Relaxed point defects in ZrHf2N4 (Fd-3m)

Each is one defect in a periodic cell, named by the atoms that it adds and removes. Nearby atoms may have rearranged, and its site needn't be the most stable one. Unless it was free, the lattice is the bulk crystal's, which may come from another functional.

Hf in place of one N atom (Hf25N47Zr12, charge +4, atomic moments summing to 0.5 μB), loosely relaxed in r2SCAN:
84
Lattice="-9.0727 -4.5363 4.5363 -4.5363 4.5363 9.0727 -4.5363 9.0727 -4.5363" pbc="T T T"
Hf -6.794 9.126 -2.164
Hf -4.549 6.75 -2.138
N -6.786 6.887 -2.107
N -11.276 4.534 -0.061
Hf -2.213 2.309 0.006
Hf -9.05 4.544 0.036
Hf -6.795 6.827 0.021
N -4.642 6.872 -0.014
N -6.74 9.009 -0.036
N -4.398 2.239 0.055
N -6.893 4.647 0.129
N -9.157 6.776 0.143
Hf -11.486 6.652 0.158
Zr -13.411 4.726 0.484
Zr -7.926 1.129 1.131
Zr -7.926 10.229 1.174
N -4.303 0.237 2.044
N -11.431 2.198 2.218
N -2.3 2.25 2.201
Hf -4.457 2.35 2.217
N -8.985 4.695 2.231
N -6.864 6.752 2.246
N -9.149 -0.078 2.34
Hf -11.345 0.021 2.273
N -6.7 2.341 2.33
Hf -6.781 4.533 2.277
N -13.733 4.371 2.442
N -4.612 4.507 2.39
Hf -8.892 6.854 2.363
N -9.172 9.04 2.384
Zr -5.432 -0.888 3.246
Zr -10.225 3.458 3.396
Zr -5.633 7.977 3.459
Hf -6.801 2.265 4.45
N -11.269 9 4.437
N -9.07 -2.215 4.452
N -11.25 -0.062 4.457
Hf -9.092 0.026 4.516
N -4.616 2.332 4.462
N -6.696 4.414 4.498
N -9.165 6.938 4.458
Hf -9.075 9.138 4.544
N -6.865 -0.089 4.625
N -9.009 2.187 4.586
Hf -4.513 4.527 4.555
Hf -13.561 4.574 4.574
N -13.467 6.727 4.643
N -6.894 9.196 4.623
N -9.002 11.432 4.638
N -11.406 4.669 4.652
Hf -11.309 6.843 4.747
Zr -12.451 1.138 5.703
Zr -7.92 5.693 5.654
Zr -12.474 10.205 5.706
N -6.97 2.103 6.614
N -8.971 0.074 6.712
Hf -9.116 2.273 6.739
N -9.003 9.162 6.714
Hf -6.819 0.114 6.848
N -13.494 4.624 6.774
N -4.438 4.606 6.824
N -11.385 6.741 6.772
Hf -15.825 9.032 6.766
N -11.255 2.364 6.945
Hf -11.335 4.534 6.867
N -9.094 4.452 6.863
Hf -13.623 6.802 6.87
N -15.768 6.903 6.914
N -6.701 6.894 6.875
N -13.67 8.985 6.924
Zr -5.788 3.287 7.753
Zr -10.139 -1.129 7.956
Zr -10.181 7.985 7.989
N -9.106 2.378 9.017
N -11.175 4.461 9.032
Hf -8.966 4.564 9.005
N -13.674 6.911 9.026
Hf -11.27 2.28 9.08
Hf -15.858 6.831 9.133
N -11.388 0.107 9.188
N -13.472 2.194 9.184
N -6.676 4.631 9.153
Hf -13.64 2.31 11.283
N -11.364 2.221 11.527

Hf in place of one N atom (Hf25N47Zr12, charge +6, atomic moments summing to 0.5 μB), loosely relaxed in r2SCAN:
84
Lattice="-9.0727 -4.5363 4.5363 -4.5363 4.5363 9.0727 -4.5363 9.0727 -4.5363" pbc="T T T"
Hf -4.548 6.732 -2.119
N -6.8 6.905 -2.099
Hf -6.786 9.135 -2.143
N -4.382 2.232 0.046
Hf -2.258 2.329 0.007
Hf -9.016 4.529 0.041
N -11.334 4.575 -0.008
Hf -6.781 6.835 0.031
N -4.644 6.874 -0.005
N -6.758 9.005 -0.033
N -6.903 4.653 0.131
Hf -11.479 6.668 0.111
N -9.194 6.77 0.144
Zr -13.458 4.651 0.5
Zr -7.928 1.126 1.138
Zr -7.925 10.235 1.189
N -4.292 0.25 2.021
N -11.451 2.192 2.219
N -2.299 2.242 2.194
Hf -4.459 2.371 2.223
N -8.981 4.698 2.232
N -9.15 -0.093 2.343
Hf -11.341 0.012 2.265
N -6.688 2.337 2.319
Hf -6.782 4.546 2.288
N -6.874 6.755 2.25
N -13.721 4.386 2.444
N -4.609 4.512 2.385
Hf -8.905 6.857 2.36
N -9.179 9.045 2.384
Zr -5.367 -0.844 3.222
Zr -10.23 3.462 3.387
Zr -5.628 7.975 3.455
Hf -6.802 2.273 4.442
N -11.263 9.007 4.44
N -9.027 -2.274 4.49
N -11.231 -0.08 4.46
Hf -9.105 0.057 4.515
N -4.621 2.316 4.453
N -6.693 4.409 4.504
N -9.172 6.95 4.46
Hf -9.096 9.115 4.541
N -6.863 -0.132 4.615
N -9.01 2.177 4.573
Hf -4.501 4.535 4.552
Hf -13.561 4.571 4.587
N -13.474 6.728 4.649
N -6.904 9.2 4.62
N -9.016 11.498 4.64
N -11.41 4.668 4.656
Hf -11.316 6.836 4.743
Zr -7.926 5.693 5.647
Zr -12.442 1.138 5.707
Zr -12.473 10.205 5.708
N -6.969 2.084 6.593
N -8.971 0.074 6.705
Hf -9.118 2.264 6.744
N -9.007 9.162 6.72
Hf -6.827 0.096 6.843
N -13.496 4.631 6.778
N -4.433 4.602 6.792
N -11.39 6.743 6.773
Hf -15.826 9.024 6.76
N -11.255 2.364 6.95
N -9.082 4.442 6.857
Hf -11.337 4.533 6.863
Hf -13.621 6.818 6.861
N -15.769 6.914 6.937
N -6.692 6.889 6.881
N -13.682 8.994 6.938
Zr -5.805 3.293 7.676
Zr -10.136 -1.127 7.951
Zr -10.187 7.984 7.988
N -9.094 2.389 9.011
N -11.163 4.468 9.035
Hf -8.992 4.562 8.991
N -13.695 6.922 9.041
Hf -11.268 2.281 9.086
Hf -15.831 6.782 9.132
N -11.379 0.109 9.195
N -13.462 2.195 9.19
N -6.611 4.631 9.156
Hf -13.65 2.292 11.279
N -11.331 2.243 11.553

Zr in place of one N atom (Hf24N47Zr13, charge +3), loosely relaxed in r2SCAN:
84
Lattice="-9.0727 -4.5363 4.5363 -4.5363 4.5363 9.0727 -4.5363 9.0727 -4.5363" pbc="T T T"
Hf -6.805 9.114 -2.166
Hf -4.559 6.748 -2.133
N -6.779 6.887 -2.115
N -11.279 4.514 -0.054
Hf -2.224 2.311 0.006
Hf -9.045 4.544 0.036
Hf -6.817 6.829 0.04
N -4.631 6.877 -0.016
N -6.735 9.014 -0.042
N -4.402 2.234 0.055
N -6.887 4.649 0.126
N -9.116 6.765 0.128
Zr -11.485 6.652 0.311
Zr -13.417 4.718 0.463
Zr -7.921 1.129 1.134
Zr -7.921 10.236 1.178
N -4.324 0.222 2.054
N -11.428 2.195 2.212
N -2.308 2.243 2.196
Hf -4.47 2.343 2.224
N -8.979 4.69 2.232
N -6.853 6.765 2.232
N -9.148 -0.08 2.345
Hf -11.342 0.021 2.275
N -6.7 2.352 2.323
Hf -6.785 4.544 2.29
N -13.743 4.367 2.429
N -4.608 4.503 2.393
Hf -8.929 6.857 2.376
N -9.148 9.069 2.399
Zr -5.46 -0.921 3.255
Zr -10.228 3.458 3.389
Zr -5.633 7.974 3.453
N -9.087 -2.22 4.46
N -11.25 -0.063 4.458
Hf -9.086 0.027 4.517
Hf -6.799 2.244 4.462
N -4.612 2.339 4.46
N -6.694 4.432 4.493
N -9.153 6.942 4.471
N -11.263 9.018 4.451
Hf -9.072 9.143 4.547
N -6.874 -0.05 4.606
N -9.009 2.191 4.582
Hf -4.516 4.526 4.556
Hf -13.575 4.565 4.568
N -11.411 4.662 4.645
N -13.479 6.726 4.638
N -6.887 9.193 4.627
N -8.996 11.425 4.639
Hf -11.316 6.828 4.68
Zr -12.452 1.14 5.702
Zr -7.915 5.697 5.659
Zr -12.474 10.21 5.709
N -6.962 2.117 6.6
N -8.974 0.082 6.717
Hf -9.11 2.275 6.74
N -11.386 6.744 6.748
N -9 9.159 6.724
N -13.494 4.626 6.768
N -4.436 4.603 6.836
Hf -15.822 9.044 6.775
Hf -6.821 0.085 6.872
N -11.254 2.368 6.932
Hf -11.334 4.542 6.854
N -9.094 4.456 6.864
Hf -13.605 6.81 6.857
N -15.758 6.907 6.912
N -6.694 6.897 6.877
N -13.669 8.988 6.926
Zr -5.793 3.274 7.755
Zr -10.143 -1.133 7.949
Zr -10.19 7.977 7.98
N -9.103 2.378 9.006
N -11.179 4.467 9.022
Hf -8.975 4.564 9.007
N -13.665 6.907 9.024
Hf -11.27 2.282 9.086
N -6.689 4.629 9.15
Hf -15.85 6.821 9.127
N -11.386 0.105 9.188
N -13.472 2.193 9.185
Hf -13.623 2.31 11.293
N -11.354 2.227 11.471

Zr in place of one N atom (Hf24N47Zr13, charge +5, atomic moments summing to 1.2 μB), loosely relaxed in r2SCAN:
84
Lattice="-9.0727 -4.5363 4.5363 -4.5363 4.5363 9.0727 -4.5363 9.0727 -4.5363" pbc="T T T"
Hf -6.799 9.124 -2.159
Hf -4.542 6.742 -2.137
N -6.788 6.893 -2.104
N -11.297 4.52 -0.052
Hf -2.247 2.324 -0.002
Hf -9.022 4.534 0.034
Hf -6.778 6.829 0.024
N -4.637 6.874 -0.015
N -6.747 9.002 -0.037
N -4.393 2.227 0.054
N -6.893 4.645 0.128
Zr -11.483 6.657 0.207
N -9.147 6.77 0.151
Zr -13.424 4.707 0.497
Zr -7.923 1.13 1.134
Zr -7.926 10.232 1.175
N -4.315 0.227 2.045
N -11.439 2.194 2.213
N -2.306 2.239 2.196
Hf -4.462 2.351 2.23
N -8.983 4.701 2.23
N -6.853 6.753 2.249
N -9.15 -0.08 2.338
Hf -11.34 0.017 2.263
N -6.696 2.342 2.327
Hf -6.777 4.538 2.282
N -13.733 4.379 2.442
N -4.609 4.503 2.388
Hf -8.876 6.86 2.363
N -9.175 9.043 2.384
Zr -5.423 -0.892 3.247
Zr -10.228 3.459 3.388
Zr -5.625 7.977 3.462
Hf -6.804 2.274 4.449
N -11.264 9.007 4.44
N -9.079 -2.233 4.457
N -11.241 -0.071 4.459
Hf -9.101 0.049 4.512
N -4.622 2.326 4.46
N -6.696 4.417 4.498
N -9.166 6.947 4.458
Hf -9.086 9.127 4.543
N -6.866 -0.084 4.625
N -9.012 2.185 4.58
Hf -4.506 4.531 4.555
Hf -13.561 4.574 4.577
N -11.406 4.672 4.649
N -13.468 6.73 4.642
N -6.902 9.198 4.619
N -9.009 11.468 4.64
Hf -11.309 6.841 4.743
Zr -12.448 1.139 5.705
Zr -7.924 5.693 5.653
Zr -12.474 10.207 5.707
N -6.971 2.108 6.608
N -8.967 0.073 6.708
Hf -9.124 2.273 6.747
N -9.003 9.162 6.717
N -13.495 4.626 6.772
N -4.436 4.607 6.814
N -11.387 6.741 6.77
Hf -15.826 9.033 6.77
Hf -6.821 0.124 6.85
N -11.258 2.363 6.944
N -9.091 4.447 6.864
Hf -11.339 4.531 6.862
Hf -13.623 6.808 6.857
N -15.765 6.902 6.916
N -6.702 6.895 6.874
N -13.673 8.988 6.928
Zr -5.795 3.295 7.724
Zr -10.142 -1.13 7.95
Zr -10.18 7.98 7.986
N -9.101 2.38 9.009
N -11.173 4.465 9.029
Hf -8.991 4.558 9.005
N -13.683 6.915 9.03
Hf -11.273 2.278 9.091
Hf -15.84 6.806 9.121
N -11.385 0.104 9.189
N -13.469 2.192 9.187
N -6.645 4.629 9.16
Hf -13.641 2.302 11.29
N -11.351 2.228 11.51

Zr in place of one N atom (Hf24N47Zr13, charge +7), loosely relaxed in r2SCAN:
84
Lattice="-9.0727 -4.5363 4.5363 -4.5363 4.5363 9.0727 -4.5363 9.0727 -4.5363" pbc="T T T"
Hf -4.534 6.738 -2.128
N -6.811 6.913 -2.097
Hf -6.773 9.14 -2.144
Hf -2.263 2.331 0.009
Hf -9.01 4.531 0.044
N -11.337 4.557 -0.024
Hf -6.757 6.828 0.014
N -4.638 6.877 -0.013
N -6.763 9.001 -0.033
N -4.381 2.222 0.057
N -6.9 4.649 0.134
N -9.184 6.771 0.177
Zr -13.461 4.653 0.499
Zr -7.926 1.124 1.134
Zr -7.93 10.222 1.187
N -4.286 0.249 2.027
N -11.451 2.196 2.215
N -2.296 2.247 2.195
Hf -4.45 2.37 2.233
N -8.989 4.712 2.237
N -9.155 -0.094 2.335
Hf -11.346 0.012 2.267
N -6.69 2.33 2.323
Hf -6.772 4.526 2.278
N -6.839 6.743 2.26
N -13.712 4.396 2.443
N -4.613 4.506 2.381
Hf -8.823 6.858 2.369
N -9.206 9.013 2.374
Zr -5.332 -0.814 3.245
Zr -10.231 3.464 3.395
Zr -5.614 7.982 3.467
Hf -6.809 2.286 4.432
N -11.267 8.998 4.43
Zr -6.948 -2.406 4.533
N -9.044 -2.276 4.473
N -11.24 -0.077 4.458
Hf -9.114 0.054 4.508
N -4.624 2.298 4.454
N -6.698 4.406 4.505
Hf -4.507 4.532 4.547
N -9.182 6.949 4.452
Hf -9.096 9.12 4.547
N -6.864 -0.117 4.638
N -9.015 2.174 4.573
Hf -13.544 4.582 4.588
N -13.456 6.734 4.648
N -6.912 9.195 4.617
N -9.021 11.499 4.632
N -11.402 4.687 4.66
Hf -11.306 6.855 4.819
Zr -7.937 5.685 5.645
Zr -12.448 1.139 5.707
Zr -12.477 10.203 5.709
N -6.985 2.107 6.599
N -8.96 0.063 6.699
Hf -9.142 2.272 6.74
Hf -15.829 8.994 6.745
N -9.012 9.166 6.715
Hf -6.832 0.167 6.842
N -13.495 4.63 6.776
N -4.434 4.604 6.785
N -11.386 6.739 6.814
N -9.086 4.436 6.863
Hf -11.345 4.524 6.878
Hf -13.628 6.81 6.873
N -15.769 6.9 6.93
N -6.708 6.889 6.875
N -13.686 8.99 6.938
N -11.262 2.36 6.952
Zr -5.807 3.314 7.68
Zr -10.133 -1.124 7.955
Zr -10.171 7.989 8.007
N -9.1 2.382 9.012
N -11.168 4.458 9.039
Hf -8.998 4.556 8.995
N -13.7 6.922 9.041
Hf -11.271 2.272 9.09
Hf -15.832 6.777 9.132
N -11.387 0.102 9.19
N -13.465 2.185 9.188
N -6.614 4.634 9.159
Hf -13.683 2.291 11.267
N -11.324 2.245 11.525

Zr in place of one N atom (Hf24N47Zr13, charge +4, atomic moments summing to 0.5 μB), loosely relaxed in r2SCAN:
84
Lattice="-9.0727 -4.5363 4.5363 -4.5363 4.5363 9.0727 -4.5363 9.0727 -4.5363" pbc="T T T"
Hf -6.799 9.122 -2.168
Hf -4.546 6.751 -2.141
N -6.781 6.886 -2.11
N -11.281 4.507 -0.065
Hf -2.228 2.315 0.003
Hf -9.041 4.542 0.034
Hf -6.791 6.827 0.021
N -4.635 6.874 -0.017
N -6.736 9.008 -0.039
N -4.404 2.234 0.057
N -6.889 4.645 0.128
N -9.125 6.773 0.145
Zr -11.486 6.651 0.209
Zr -13.409 4.727 0.476
Zr -7.924 1.129 1.134
Zr -7.924 10.229 1.172
N -4.312 0.23 2.051
N -11.429 2.195 2.214
N -2.305 2.246 2.2
Hf -4.461 2.344 2.225
N -8.985 4.699 2.23
N -6.854 6.754 2.246
N -9.151 -0.078 2.34
Hf -11.343 0.021 2.271
N -6.703 2.346 2.33
Hf -6.778 4.532 2.28
N -13.734 4.373 2.435
N -4.612 4.504 2.391
Hf -8.88 6.858 2.364
N -9.172 9.042 2.384
Zr -5.442 -0.901 3.262
Zr -10.226 3.459 3.392
Zr -5.627 7.978 3.46
N -9.095 -2.218 4.449
N -11.266 9.004 4.439
N -11.252 -0.063 4.457
Hf -9.095 0.031 4.515
Hf -6.804 2.265 4.452
N -4.617 2.334 4.465
N -6.697 4.42 4.498
N -9.163 6.94 4.458
Hf -9.075 9.138 4.545
N -6.868 -0.06 4.624
N -9.012 2.188 4.585
Hf -4.513 4.527 4.555
Hf -13.562 4.575 4.569
N -11.404 4.671 4.648
N -13.465 6.73 4.639
N -6.896 9.192 4.621
N -9.001 11.432 4.637
Hf -11.307 6.841 4.742
Zr -12.453 1.139 5.704
Zr -7.923 5.692 5.655
Zr -12.473 10.206 5.706
N -6.971 2.112 6.616
N -8.969 0.073 6.712
Hf -9.121 2.276 6.743
N -9.002 9.162 6.715
N -13.494 4.625 6.769
N -4.438 4.606 6.831
N -11.385 6.741 6.768
Hf -15.825 9.034 6.771
Hf -6.819 0.124 6.852
N -11.257 2.364 6.942
Hf -11.337 4.532 6.865
N -9.095 4.451 6.866
Hf -13.621 6.803 6.863
N -15.764 6.899 6.909
N -6.705 6.895 6.873
N -13.669 8.986 6.924
Zr -5.791 3.289 7.756
Zr -10.143 -1.129 7.954
Zr -10.181 7.984 7.986
N -9.105 2.376 9.013
N -11.179 4.463 9.028
Hf -8.976 4.561 9.01
N -13.672 6.909 9.024
Hf -11.271 2.28 9.091
Hf -15.851 6.822 9.127
N -11.389 0.105 9.188
N -13.472 2.193 9.186
N -6.679 4.631 9.156
Hf -13.639 2.308 11.289
N -11.36 2.224 11.5

Zr in place of one N atom (Hf24N47Zr13, charge +6, atomic moments summing to 0.5 μB), loosely relaxed in r2SCAN:
84
Lattice="-9.0727 -4.5363 4.5363 -4.5363 4.5363 9.0727 -4.5363 9.0727 -4.5363" pbc="T T T"
Hf -4.544 6.733 -2.122
N -6.793 6.904 -2.102
Hf -6.789 9.133 -2.144
N -4.386 2.228 0.049
Hf -2.263 2.332 0.005
Hf -9.006 4.53 0.041
N -11.334 4.555 -0.01
Hf -6.774 6.836 0.027
N -4.636 6.876 -0.01
N -6.75 9.005 -0.036
N -6.897 4.652 0.13
N -9.167 6.772 0.144
Zr -11.485 6.661 0.172
Zr -13.475 4.634 0.491
Zr -7.927 1.126 1.138
Zr -7.921 10.235 1.183
N -4.297 0.243 2.027
N -11.447 2.191 2.215
N -2.303 2.24 2.194
Hf -4.461 2.366 2.227
N -8.981 4.702 2.232
N -6.864 6.757 2.249
N -9.15 -0.091 2.344
Hf -11.34 0.009 2.263
N -6.69 2.341 2.318
Hf -6.778 4.545 2.288
N -13.718 4.389 2.438
N -4.608 4.511 2.386
Hf -8.892 6.862 2.362
N -9.178 9.048 2.38
Zr -5.377 -0.856 3.229
Zr -10.229 3.464 3.385
Zr -5.624 7.976 3.457
Hf -6.804 2.273 4.439
N -11.265 9.009 4.439
N -9.044 -2.274 4.49
N -11.234 -0.079 4.459
Hf -9.107 0.061 4.515
N -4.622 2.318 4.456
N -6.694 4.412 4.505
N -9.17 6.951 4.458
Hf -9.096 9.119 4.539
N -6.863 -0.108 4.613
N -9.013 2.179 4.572
Hf -4.502 4.535 4.553
Hf -13.554 4.577 4.586
N -13.47 6.731 4.646
N -6.906 9.197 4.619
N -9.019 11.491 4.632
N -11.406 4.672 4.652
Hf -11.311 6.839 4.745
Zr -7.929 5.692 5.648
Zr -12.442 1.14 5.708
Zr -12.473 10.207 5.709
N -6.975 2.085 6.59
N -8.971 0.071 6.705
Hf -9.124 2.265 6.745
N -9.005 9.163 6.716
Hf -6.826 0.101 6.845
N -13.495 4.632 6.776
N -4.434 4.602 6.797
N -11.389 6.745 6.772
Hf -15.825 9.025 6.762
N -9.084 4.44 6.859
Hf -11.34 4.533 6.864
Hf -13.622 6.818 6.859
N -15.768 6.912 6.933
N -6.696 6.889 6.88
N -13.68 8.994 6.939
N -11.258 2.364 6.951
Zr -5.813 3.293 7.668
Zr -10.138 -1.127 7.952
Zr -10.183 7.983 7.986
N -9.095 2.386 9.008
N -11.168 4.467 9.033
Hf -8.996 4.56 8.994
N -13.693 6.92 9.038
Hf -11.27 2.28 9.094
Hf -15.827 6.781 9.13
N -11.38 0.108 9.196
N -13.463 2.194 9.193
N -6.618 4.628 9.153
Hf -13.65 2.294 11.283
N -11.334 2.241 11.545
